Relaxed structures from a DFT study of these cases:
- an O vacancy near the interface of amorphous Al2O3 on amorphous InGaZnO4
- an O vacancy with added 2 F near the interface of amorphous Al2O3 on amorphous InGaZnO4

They can include metastable forms and reference structures, such as a clean host or a free molecule. Learned potentials proposed many of the starting structures, and made any amorphous part.

A periodic cell (Al52F2Ga20In20O157Zn20), relaxed in r2SCAN:
271
Lattice="11 0 0 0 11 0 0 0 25.6374" pbc="T T T"
O 7.577 9.478 0.224
O 0.292 9.918 0.232
Ga 8.303 3.755 0.305
In 2.573 3.951 0.481
Zn 6.958 0.255 0.673
Zn 3.562 0.545 0.686
O 5.71 7.183 0.656
In 9.421 9.093 1.041
Ga 5.694 5.297 1.068
O 8.966 5.331 1.094
In 3.582 7.511 1.076
O 1.396 7.72 1.137
O 5.845 3.231 1.166
In 10.949 6.146 1.177
O 3.84 5.383 1.311
O 3.087 2.212 1.636
O 9.093 2.663 1.595
Zn 10.995 2.896 1.631
O 3.353 9.812 1.589
O 0.42 0.974 1.732
Zn 1.476 9.649 1.834
O 0.929 4.474 2.181
O 5.828 0.285 2.344
O 8.799 10.613 2.435
O 9.643 7.551 2.531
Ga 5.8 2.118 2.561
O 6.393 5.554 2.855
Zn 8.445 5.823 2.95
Ga 10.372 0.306 3.069
O 4.294 7.699 3.083
Ga 2.84 2.029 3.429
Zn 8.857 2.888 3.491
O 0.403 9.735 3.487
In 4.275 9.88 3.484
O 1.048 6.723 3.7
O 7.169 2.095 3.8
O 4.595 2.683 3.876
Zn 4.981 4.694 3.953
Ga 1.336 4.88 3.967
Ga 10.735 7.991 3.964
O 2.904 0.361 4.14
In 7.375 10.92 4.094
O 9.366 4.555 4.248
Zn 2.87 7.123 4.264
In 6.027 7.318 4.275
O 1.638 3.014 4.361
O 10.115 1.475 4.463
O 6.03 9.383 4.452
O 3.204 5.194 4.553
O 7.929 6.891 4.967
Zn 1.604 10.197 5.028
O 2.953 8.836 5.119
O 8.771 10.059 5.431
Ga 5.711 2.427 5.482
O 6.173 4.232 5.503
Zn 0.118 2.973 5.642
O 10.653 8.133 5.766
O 6.576 0.888 5.9
O 0.849 4.922 5.893
In 8.273 4.99 5.943
O 5.054 6.835 6.11
In 9.775 0.547 6.436
In 2.789 4.052 6.37
O 4.142 2.332 6.569
In 8.655 8.237 6.55
Zn 0.28 6.545 6.736
O 0.822 10.752 6.718
In 3.867 8.296 6.927
O 9.714 2.636 6.991
Zn 2.723 0.948 7.099
O 1.484 2.533 7.157
Zn 5.642 5.405 7.349
O 4.125 10.407 7.28
O 9.387 6.312 7.369
O 1.732 7.694 7.614
In 6.348 10.801 7.611
O 7.407 4.442 7.768
O 7.039 8.796 7.763
Ga 0.816 9.31 7.897
O 4.003 4.518 8
O 8.429 0.406 8.074
In 8.086 2.557 8.447
Ga 4.432 2.722 8.521
O 6.088 1.871 8.605
O 10.118 9.061 8.63
In 0.236 3.054 8.779
Zn 8.491 5.548 9.002
O 4.183 8.344 9.031
O 3.325 1.19 9.102
O 5.948 6.133 9.249
Ga 3.873 10.251 9.189
O 1.953 9.782 9.352
O 10.959 1.117 9.504
O 9.414 3.838 9.586
Zn 2.269 7.625 9.581
In 6.301 8.168 9.642
O 5.719 10.37 9.739
O 1.683 3.972 9.932
In 9.377 10.895 9.894
Ga 9.985 7.912 10.145
Zn 1.615 0.498 10.176
O 8.32 7.08 10.233
O 4.571 3.452 10.337
Ga 4.724 5.315 10.332
O 0.499 6.959 10.389
Zn 6.182 1.224 10.483
O 8.133 1.496 10.507
O 3.225 6.433 10.755
Ga 2.889 3.076 11.063
O 9.776 9.399 11.296
O 2.225 1.481 11.634
In 9.129 2.911 11.62
In 1.212 5.363 11.581
O 3.411 9.377 11.87
O 5.441 5.916 12.021
Zn 7.517 6.289 11.985
Ga 4.242 7.508 11.995
O 5.921 8.47 11.969
O 10.908 3.702 12.128
O 5.481 1.119 12.186
O 8.099 4.534 12.411
Zn 5.067 10.302 12.406
O 2.811 4.245 12.471
F 9.999 1.164 12.778
Ga 9.819 8.934 13.086
O 8.325 7.747 13.215
Ga 1.967 1.445 13.418
Zn 4.326 4.844 13.43
O 0.567 8.265 13.43
Ga 2.311 9.107 13.358
O 3.264 7.335 13.515
Ga 5.829 2.001 13.738
O 0.587 5.558 13.665
F 3.703 1.875 13.824
O 7.756 2.168 13.834
Ga 6.715 8.422 13.803
Al 10.979 3.94 13.87
O 5.853 3.825 14.022
O 1.573 10.764 13.962
Al 7.727 4.018 14.069
O 6.28 10.164 14.125
O 0.967 2.582 14.387
O 9.523 9.983 14.541
Al 0.647 6.949 14.656
In 9.308 1.108 14.838
O 9.478 3.804 14.834
O 7.471 5.555 15.037
O 3.114 9.2 15.14
O 5.734 7.582 15.228
Al 3.656 7.481 15.338
O 4.127 5.674 15.354
O 5.488 1.461 15.533
O 10.193 7.245 15.589
Al 1.964 10.401 15.739
Al 6.269 10.907 15.73
Al 5.832 5.664 15.83
O 1.974 6.753 15.753
O 3.055 3.401 15.934
Al 9.805 8.999 16.011
Al 8.639 6.481 16.051
Al 1.374 2.546 16.182
Al 2.48 5.055 16.155
O 7.927 0.212 16.297
O 2.22 1.007 16.32
O 8.174 8.25 16.324
O 0.685 4.274 16.418
O 0.438 9.662 16.401
O 10.533 1.88 16.468
Al 4.603 2.739 16.459
Al 9.845 3.585 16.695
O 5.742 4.098 16.807
O 5.539 9.737 16.817
Al 6.51 8.204 16.946
O 8.078 2.78 17.223
O 8.921 5.132 17.195
O 3.969 7.662 17.31
O 6.664 6.389 17.366
Al 7.29 4.29 17.631
O 2.708 10.152 17.683
Al 7.919 1.137 17.808
O 2.588 5.235 17.918
Al 4.187 9.313 17.855
O 4.27 1.919 17.975
O 1.522 2.542 18.142
Al 0.945 9.572 18.122
Al 2.618 1.044 18.188
Al 2.752 6.897 18.376
Al 1.121 4.331 18.528
O 10.271 3.486 18.553
O 1.373 7.944 18.586
O 10.182 9.085 18.623
O 6.487 0.527 18.66
Al 10.881 1.797 18.749
O 6.761 8.493 18.725
O 9.327 0.819 18.816
O 0.864 0.193 18.877
O 0.089 5.751 18.872
Al 9.451 5.032 19.243
Al 7.203 6.777 19.152
O 7.466 4.716 19.34
Al 10.682 7.425 19.299
O 8.931 6.818 19.365
Al 5.109 1.489 19.498
O 4.556 9.337 19.638
Al 9.478 10.298 19.7
Al 6.386 9.96 19.799
O 3.327 0.849 19.926
O 3.462 6.767 19.988
O 1.838 4.271 20.323
O 5.948 6.375 20.349
O 0.435 1.896 20.521
O 5.986 2.785 20.466
O 7.987 10.175 20.539
Al 0.978 0.181 20.764
Al 6.151 4.61 20.782
Al 4.856 7.755 20.762
O 5.572 0.333 20.899
O 2.052 9.731 20.864
O 9.775 4.699 20.971
Al 2.94 5.464 21.046
O 0.109 7.449 21.024
Al 3.75 10.426 20.982
O 10.438 10.367 21.129
Al 1.311 3.027 21.467
O 6.211 8.759 21.477
O 4.373 4.562 21.622
Al 6.6 1.645 21.825
Al 0.075 5.763 21.834
Al 1.664 8.155 21.786
O 3.633 8.289 22.02
O 1.852 6.284 22.177
Al 7.591 9.606 22.16
O 8.263 2.333 22.256
O 7.183 4.849 22.301
Al 8.861 4.183 22.398
O 2.695 2.452 22.491
O 1.014 0.429 22.58
O 0.475 3.995 22.652
O 3.873 10.933 22.783
Al 4.145 3.366 22.908
Al 10.611 10.225 22.906
O 6.995 0.098 23.031
O 9.059 9.07 23.02
O 5.612 2.393 23.131
O 9.803 5.925 23.12
Al 2.481 0.863 23.322
O 0.76 8.828 23.29
O 5.027 6.441 23.594
Al 4.154 7.915 23.64
Al 6.579 5.759 23.704
Al 9.288 7.451 23.776
Al 5.354 10.83 23.758
Al 8.704 1.714 23.875
O 9.998 0.53 24.208
O 9.317 3.536 24.202
O 7.585 7.157 24.199
Al 0.098 3.958 24.334
O 5.368 9.123 24.264
O 4.061 3.481 24.677
O 2.838 8.047 24.772
O 2.163 0.556 24.985
Al 5.716 2.65 25.017
Al 1.053 8.385 25.02
O 6.696 4.605 25.09
O 5.205 0.816 25.241
O 7.505 1.957 25.184
O 0.995 5.167 25.224
O 10.269 7.661 25.246
Al 6.568 8.218 25.206
O 0.592 2.593 25.34
Al 0.452 0.755 25.5

A periodic cell (Al52F2Ga20In20O157Zn20), relaxed in r2SCAN:
271
Lattice="11 0 0 0 11 0 0 0 25.6374" pbc="T T T"
O 7.582 9.476 0.225
O 0.286 9.918 0.247
Ga 8.299 3.753 0.318
In 2.574 3.952 0.492
O 5.707 7.183 0.647
Zn 6.946 0.246 0.678
Zn 3.556 0.538 0.685
Ga 5.699 5.3 1.07
O 8.969 5.334 1.086
In 3.582 7.512 1.079
O 1.397 7.718 1.129
In 9.42 9.088 1.059
O 5.862 3.226 1.173
In 10.952 6.143 1.165
O 3.845 5.385 1.313
O 3.098 2.207 1.632
O 9.094 2.664 1.603
Zn 10.998 2.896 1.65
O 3.361 9.802 1.586
O 0.418 0.973 1.747
Zn 1.485 9.639 1.842
O 0.939 4.481 2.174
O 5.833 0.283 2.343
O 9.667 7.538 2.534
O 8.814 10.594 2.469
Ga 5.814 2.112 2.572
O 6.405 5.555 2.85
Zn 8.456 5.815 2.951
Ga 10.389 0.294 3.097
O 4.314 7.699 3.085
Ga 2.861 2.025 3.428
Zn 8.875 2.868 3.51
O 0.424 9.723 3.495
In 4.302 9.877 3.48
O 1.089 6.723 3.707
O 7.179 2.083 3.815
O 4.612 2.676 3.889
Zn 5.003 4.689 3.954
Ga 1.358 4.878 3.968
Ga 10.763 7.975 3.97
O 2.928 0.354 4.13
In 7.41 10.927 4.146
O 9.377 4.551 4.238
O 1.637 3.007 4.329
Zn 2.907 7.118 4.296
In 6.047 7.321 4.284
O 10.119 1.462 4.488
O 6.06 9.389 4.451
O 3.227 5.18 4.559
O 7.945 6.887 4.975
Zn 1.636 10.19 5.027
O 2.992 8.837 5.135
Ga 5.74 2.429 5.505
O 6.192 4.24 5.501
O 8.798 10.075 5.491
Zn 0.15 2.951 5.635
O 10.668 8.118 5.769
O 0.875 4.911 5.893
In 8.298 4.977 5.944
O 6.646 0.922 5.963
O 5.059 6.825 6.106
In 2.829 4.059 6.386
In 9.813 0.549 6.516
O 4.186 2.344 6.601
In 8.675 8.234 6.563
Zn 0.301 6.531 6.741
O 0.856 10.745 6.706
O 9.737 2.66 6.991
In 3.9 8.297 6.952
Zn 2.768 0.94 7.111
O 1.53 2.536 7.136
Zn 5.657 5.391 7.341
O 4.202 10.405 7.286
O 9.4 6.302 7.369
O 1.753 7.668 7.609
In 6.404 10.815 7.671
O 7.42 4.405 7.759
O 7.063 8.797 7.781
Ga 0.839 9.295 7.879
O 4.018 4.514 8.048
O 8.476 0.411 8.167
In 8.116 2.536 8.471
Ga 4.445 2.708 8.585
O 6.115 1.88 8.695
In 0.28 3.082 8.745
O 10.159 9.067 8.652
Zn 8.47 5.531 8.977
O 4.227 8.338 9.05
O 3.356 1.171 9.098
O 5.934 6.124 9.224
Ga 3.91 10.244 9.19
O 0.019 1.127 9.342
O 2.013 9.767 9.284
O 9.447 3.856 9.579
Zn 2.232 7.666 9.6
In 6.329 8.158 9.656
O 5.738 10.377 9.8
O 1.67 3.958 9.997
In 9.516 10.93 10.011
Ga 9.917 7.901 10.131
Zn 1.656 0.497 10.156
O 8.279 7.01 10.216
Ga 4.663 5.321 10.262
O 4.525 3.46 10.391
O 0.449 6.979 10.414
Zn 6.222 1.201 10.573
O 8.176 1.512 10.606
O 3.178 6.43 10.731
Ga 2.871 3.084 11.191
O 9.322 9.289 11.27
In 9.14 3.043 11.582
In 1.162 5.354 11.588
F 0.459 10.656 11.606
O 2.286 1.464 11.703
O 3.375 9.352 11.837
O 5.409 5.927 11.977
Zn 7.466 6.322 11.983
Ga 4.202 7.51 11.96
O 5.889 8.472 11.975
O 5.272 1.186 12.215
O 10.956 3.575 12.225
O 8.087 4.582 12.426
Zn 4.988 10.31 12.388
O 2.777 4.289 12.559
F 10.048 1.153 12.888
Ga 1.028 1.124 12.976
Ga 9.746 8.943 13.038
O 8.282 7.713 13.289
Ga 2.247 9.104 13.311
Zn 4.352 4.896 13.395
O 0.491 8.265 13.386
O 3.22 7.33 13.484
O 0.447 5.574 13.588
Ga 5.91 2.002 13.689
O 7.763 2.149 13.787
Ga 6.668 8.432 13.782
O 5.849 3.812 13.992
Al 0.045 3.914 14.024
O 1.558 10.716 13.988
Al 7.724 4.027 14.064
O 6.224 10.181 14.091
O 0.899 2.375 14.308
O 9.491 10.003 14.524
Al 0.599 6.944 14.593
O 9.419 3.725 14.836
In 9.238 1.122 14.922
O 7.451 5.542 15.05
O 3.106 9.185 15.12
O 5.725 7.587 15.232
O 4.113 5.674 15.333
Al 3.611 7.471 15.306
O 5.3 1.44 15.389
O 10.182 7.235 15.58
O 1.933 6.726 15.682
Al 1.965 10.392 15.714
Al 6.148 10.914 15.692
O 3.053 3.372 15.804
Al 5.81 5.69 15.829
Al 1.399 2.479 16.049
O 0.652 4.219 16.005
Al 8.621 6.495 16.035
Al 9.815 8.984 15.96
Al 2.43 5.021 16.057
O 7.792 0.276 16.272
O 2.249 0.978 16.331
O 8.179 8.268 16.333
Al 4.578 2.754 16.419
O 0.423 9.66 16.393
O 10.526 1.858 16.519
Al 9.835 3.586 16.664
O 5.73 4.098 16.779
O 5.499 9.731 16.813
Al 6.512 8.22 16.933
O 8.065 2.789 17.229
O 8.934 5.141 17.176
O 3.928 7.623 17.292
O 6.665 6.39 17.36
Al 7.282 4.314 17.607
O 2.693 10.128 17.69
Al 7.869 1.147 17.814
O 2.485 5.191 17.832
Al 4.154 9.27 17.849
O 4.276 1.939 17.944
O 1.526 2.579 18.059
Al 0.937 9.565 18.11
Al 2.612 1.048 18.158
Al 2.709 6.846 18.342
O 10.31 3.515 18.497
Al 10.871 1.785 18.635
O 1.356 7.926 18.565
O 6.454 0.523 18.662
Al 1.153 4.287 18.67
O 6.745 8.495 18.715
O 10.19 9.092 18.651
O 0.859 0.207 18.837
O 9.302 0.817 18.782
O 0.119 5.733 18.93
Al 7.201 6.78 19.145
Al 9.452 5.034 19.229
O 7.468 4.721 19.322
O 8.936 6.816 19.339
Al 10.684 7.429 19.304
Al 5.093 1.502 19.487
O 4.533 9.323 19.632
Al 9.46 10.31 19.694
Al 6.361 9.955 19.799
O 3.317 0.868 19.896
O 3.449 6.718 19.949
O 5.943 6.373 20.337
O 0.439 1.925 20.449
O 1.89 4.227 20.358
O 5.984 2.785 20.461
O 7.966 10.181 20.529
Al 0.96 0.207 20.728
Al 4.836 7.746 20.74
Al 6.153 4.609 20.782
O 5.542 0.335 20.892
O 2.038 9.75 20.855
O 9.764 4.693 20.959
O 0.091 7.468 21.033
Al 3.738 10.446 20.96
Al 2.95 5.464 21.075
O 10.421 10.403 21.119
Al 1.3 2.987 21.491
O 6.194 8.757 21.459
O 4.383 4.564 21.639
Al 6.593 1.639 21.826
Al 0.054 5.77 21.83
Al 1.649 8.169 21.786
O 3.608 8.25 22.003
O 1.827 6.277 22.167
Al 7.577 9.601 22.151
O 8.259 2.329 22.259
O 7.183 4.849 22.298
Al 8.861 4.18 22.399
O 1.001 0.485 22.544
O 2.701 2.452 22.507
O 0.448 3.977 22.646
O 3.855 10.918 22.772
Al 4.149 3.366 22.922
Al 10.603 10.251 22.894
O 6.975 0.091 23.014
O 9.054 9.074 23.003
O 5.61 2.387 23.133
O 9.785 5.929 23.108
Al 2.471 0.856 23.32
O 0.765 8.867 23.286
O 5.023 6.436 23.588
Al 4.147 7.909 23.631
Al 6.577 5.757 23.705
Al 9.28 7.458 23.77
Al 5.341 10.826 23.75
Al 8.707 1.722 23.882
O 10 0.532 24.204
O 9.314 3.535 24.206
O 7.578 7.162 24.191
Al 0.098 3.941 24.338
O 5.365 9.118 24.25
O 4.066 3.481 24.688
O 2.833 8.047 24.764
O 2.151 0.538 24.98
Al 5.717 2.643 25.025
Al 1.05 8.398 25.019
O 6.696 4.604 25.089
O 5.197 0.809 25.234
O 7.504 1.947 25.186
O 0.998 5.159 25.211
O 10.27 7.668 25.234
Al 6.565 8.221 25.203
O 0.589 2.584 25.349
Al 0.448 0.751 25.518

A periodic cell (Al52F2Ga20In20O157Zn20), relaxed in r2SCAN:
271
Lattice="11 0 0 0 11 0 0 0 25.6374" pbc="T T T"
Ga 8.318 3.768 0.326
O 7.585 9.494 0.251
O 0.292 9.928 0.268
In 2.588 3.961 0.507
Zn 6.945 0.267 0.658
Zn 3.572 0.535 0.669
O 5.735 7.211 0.766
Ga 5.709 5.312 1.096
O 8.981 5.34 1.133
In 3.583 7.508 1.105
In 9.421 9.095 1.074
O 5.859 3.236 1.191
In 10.955 6.149 1.189
O 1.39 7.724 1.186
O 3.853 5.384 1.357
O 3.111 2.204 1.637
O 9.109 2.668 1.611
Zn 0.011 2.905 1.65
O 3.36 9.818 1.603
O 0.444 0.984 1.761
Zn 1.485 9.649 1.861
O 0.943 4.487 2.21
O 5.847 0.288 2.355
O 8.821 10.616 2.471
Ga 5.808 2.12 2.578
O 9.666 7.565 2.577
O 6.398 5.541 2.895
Zn 8.462 5.838 2.981
Ga 10.393 0.311 3.092
O 4.264 7.694 3.13
Ga 2.863 2.02 3.425
Zn 8.862 2.882 3.502
O 0.427 9.743 3.527
In 4.294 9.871 3.486
O 7.168 2.099 3.836
O 1.05 6.711 3.804
O 4.607 2.679 3.905
Zn 4.969 4.688 3.967
Ga 1.342 4.86 4.005
Ga 10.759 8.009 4.012
In 7.386 10.917 4.11
O 2.954 0.362 4.151
O 9.37 4.545 4.265
Zn 2.87 7.125 4.347
In 6.028 7.309 4.276
O 1.655 2.986 4.363
O 10.11 1.471 4.493
O 6.044 9.376 4.457
O 3.203 5.179 4.612
O 7.936 6.878 4.969
Zn 1.646 10.248 5.042
O 2.965 8.854 5.183
O 8.777 10.027 5.432
Ga 5.745 2.414 5.503
O 6.16 4.236 5.536
Zn 0.161 2.888 5.658
O 10.675 8.129 5.836
O 0.849 4.833 5.933
In 8.263 4.97 5.943
O 6.64 0.896 5.957
O 5.069 6.819 6.12
In 2.819 4.007 6.405
In 9.756 0.509 6.457
In 8.648 8.213 6.55
O 4.196 2.319 6.629
Zn 0.259 6.459 6.728
O 0.779 10.726 6.699
In 3.905 8.29 6.964
O 9.772 2.59 7.052
Zn 2.81 0.871 7.192
O 1.553 2.458 7.185
Zn 5.646 5.359 7.333
O 9.368 6.282 7.367
O 4.207 10.372 7.387
O 1.734 7.558 7.582
In 6.349 10.799 7.668
O 7.433 4.369 7.771
O 7.049 8.787 7.753
Ga 0.782 9.188 7.755
O 8.445 0.386 8.13
O 4.005 4.495 8.088
In 8.113 2.518 8.487
Ga 4.441 2.674 8.594
O 6.107 1.852 8.69
O 10.139 9.031 8.653
In 0.263 3.006 8.755
Zn 8.485 5.503 8.993
O 4.25 8.23 9.051
O 2.002 9.705 9.109
O 3.374 1.139 9.173
O 5.964 6.069 9.231
Ga 3.899 10.109 9.358
Zn 2.196 7.577 9.53
O 10.965 1.149 9.616
O 9.466 3.841 9.622
In 6.366 8.111 9.612
O 5.786 10.315 9.825
In 9.416 10.882 9.942
O 1.641 3.918 10.016
Zn 1.645 0.386 10.088
Ga 4.633 5.302 10.215
O 8.285 7.007 10.223
Ga 9.931 7.901 10.157
O 4.53 3.443 10.407
O 0.439 6.933 10.429
Zn 6.201 1.188 10.549
O 8.144 1.51 10.579
O 3.145 6.398 10.752
Ga 2.875 3.024 11.153
O 9.309 9.309 11.273
F 0.813 10.02 11.43
O 3.473 9.444 11.455
O 2.257 1.399 11.649
In 9.168 2.973 11.606
In 1.14 5.279 11.585
Ga 4.224 7.519 11.897
O 5.379 5.922 11.968
Zn 7.475 6.315 11.986
O 5.894 8.455 12.013
O 5.288 1.18 12.211
Zn 5.072 10.293 12.3
O 0.013 3.368 12.351
O 8.205 4.612 12.425
O 2.762 4.195 12.578
F 10.216 0.828 12.651
Ga 1.997 9.229 12.697
Ga 1.039 1.284 12.951
Ga 9.683 8.968 13.053
Zn 4.417 4.754 13.32
O 8.273 7.721 13.297
O 0.424 8.271 13.315
O 3.174 7.779 13.384
O 0.348 5.559 13.528
Ga 6.052 1.942 13.654
O 7.93 2.126 13.666
Ga 6.672 8.454 13.803
O 1.703 10.715 13.788
O 5.954 3.753 13.912
Al 7.777 4.062 14.05
Al 0.039 3.908 14.126
O 6.319 10.235 14.062
O 0.687 2.206 14.456
Al 0.552 6.959 14.513
O 9.552 10.023 14.562
In 9.398 1.144 14.896
O 9.402 3.735 14.905
O 7.443 5.585 15.018
O 4.119 5.708 15.139
Al 3.572 7.515 15.165
O 5.7 7.63 15.206
O 5.411 1.474 15.378
O 1.951 6.734 15.509
O 3.227 9.294 15.494
Al 1.889 10.443 15.511
O 10.194 7.268 15.579
Al 6.293 10.964 15.672
O 3.075 3.361 15.772
Al 5.79 5.77 15.792
O 0.719 4.232 15.906
Al 2.457 5.043 15.997
Al 8.616 6.533 16.025
Al 9.843 9.01 16.032
Al 1.411 2.477 16.144
O 7.912 0.362 16.261
O 2.233 0.923 16.342
O 8.175 8.302 16.315
Al 4.616 2.768 16.403
O 0.486 9.704 16.365
O 10.506 1.897 16.634
Al 9.745 3.584 16.742
O 5.707 4.173 16.731
O 5.611 9.793 16.771
Al 6.519 8.248 16.984
Al 3.963 9.337 17.113
O 8.937 5.192 17.17
O 3.997 7.586 17.219
O 8.029 2.876 17.277
O 6.681 6.418 17.345
Al 7.244 4.429 17.615
Al 7.912 1.216 17.821
O 2.494 5.267 17.771
O 4.293 1.976 17.931
O 2.802 10.194 17.986
O 1.56 2.622 18.055
Al 1.027 9.632 18.115
Al 2.655 1.048 18.216
Al 2.8 6.912 18.36
O 10.323 3.563 18.52
O 1.387 7.951 18.484
O 6.469 0.602 18.608
O 10.222 9.146 18.589
Al 10.871 1.821 18.676
Al 1.204 4.344 18.683
O 6.8 8.538 18.719
O 9.289 0.851 18.849
O 0.861 0.261 18.853
O 0.148 5.766 18.932
Al 9.469 5.093 19.241
Al 7.232 6.841 19.186
O 7.482 4.813 19.329
O 8.978 6.878 19.319
Al 10.737 7.474 19.27
Al 5.117 1.589 19.501
Al 6.339 10.065 19.673
Al 9.432 10.297 19.701
O 4.67 9.354 19.868
O 3.363 0.98 19.953
O 3.463 6.757 19.974
O 1.937 4.253 20.357
O 5.956 6.441 20.353
O 0.454 1.962 20.467
O 5.993 2.89 20.459
O 7.919 10.074 20.515
Al 0.946 0.229 20.75
Al 6.156 4.693 20.819
O 5.652 0.446 20.883
Al 4.885 7.833 20.852
O 2.054 9.791 20.874
Al 3.759 10.495 20.926
O 9.762 4.753 20.966
O 0.127 7.525 21.004
Al 2.957 5.522 21.103
O 10.399 10.428 21.125
Al 1.324 3.027 21.502
O 4.392 4.642 21.694
Al 6.609 1.714 21.833
Al 0.042 5.829 21.828
Al 1.677 8.196 21.812
O 6.209 8.602 21.855
O 3.563 8.183 22.088
O 1.791 6.277 22.186
Al 7.57 9.596 22.187
O 8.277 2.378 22.268
O 7.198 4.907 22.331
Al 8.88 4.229 22.424
O 2.711 2.484 22.533
O 1.003 0.499 22.557
O 0.427 3.987 22.649
O 3.897 10.941 22.749
Al 4.157 3.411 22.947
Al 10.603 10.258 22.908
O 7.012 0.127 23.049
O 9.073 9.1 23.035
O 5.635 2.459 23.143
O 9.783 5.973 23.114
Al 2.495 0.861 23.307
O 0.772 8.882 23.308
Al 4.158 7.922 23.697
Al 6.593 5.793 23.754
O 5.023 6.441 23.774
Al 9.274 7.488 23.806
Al 5.366 10.814 23.755
Al 8.7 1.725 23.883
O 10.009 0.552 24.219
O 9.326 3.562 24.233
Al 0.115 3.943 24.347
O 7.597 7.173 24.286
O 5.304 9.158 24.4
O 4.074 3.501 24.713
O 2.818 8.038 24.815
O 2.166 0.536 24.969
Al 5.729 2.669 25.033
Al 1.05 8.405 25.044
O 6.719 4.619 25.128
O 5.208 0.839 25.226
O 7.514 1.972 25.201
O 1.002 5.159 25.24
O 10.282 7.674 25.264
Al 6.548 8.232 25.262
O 0.612 2.589 25.362
Al 0.464 0.757 25.516
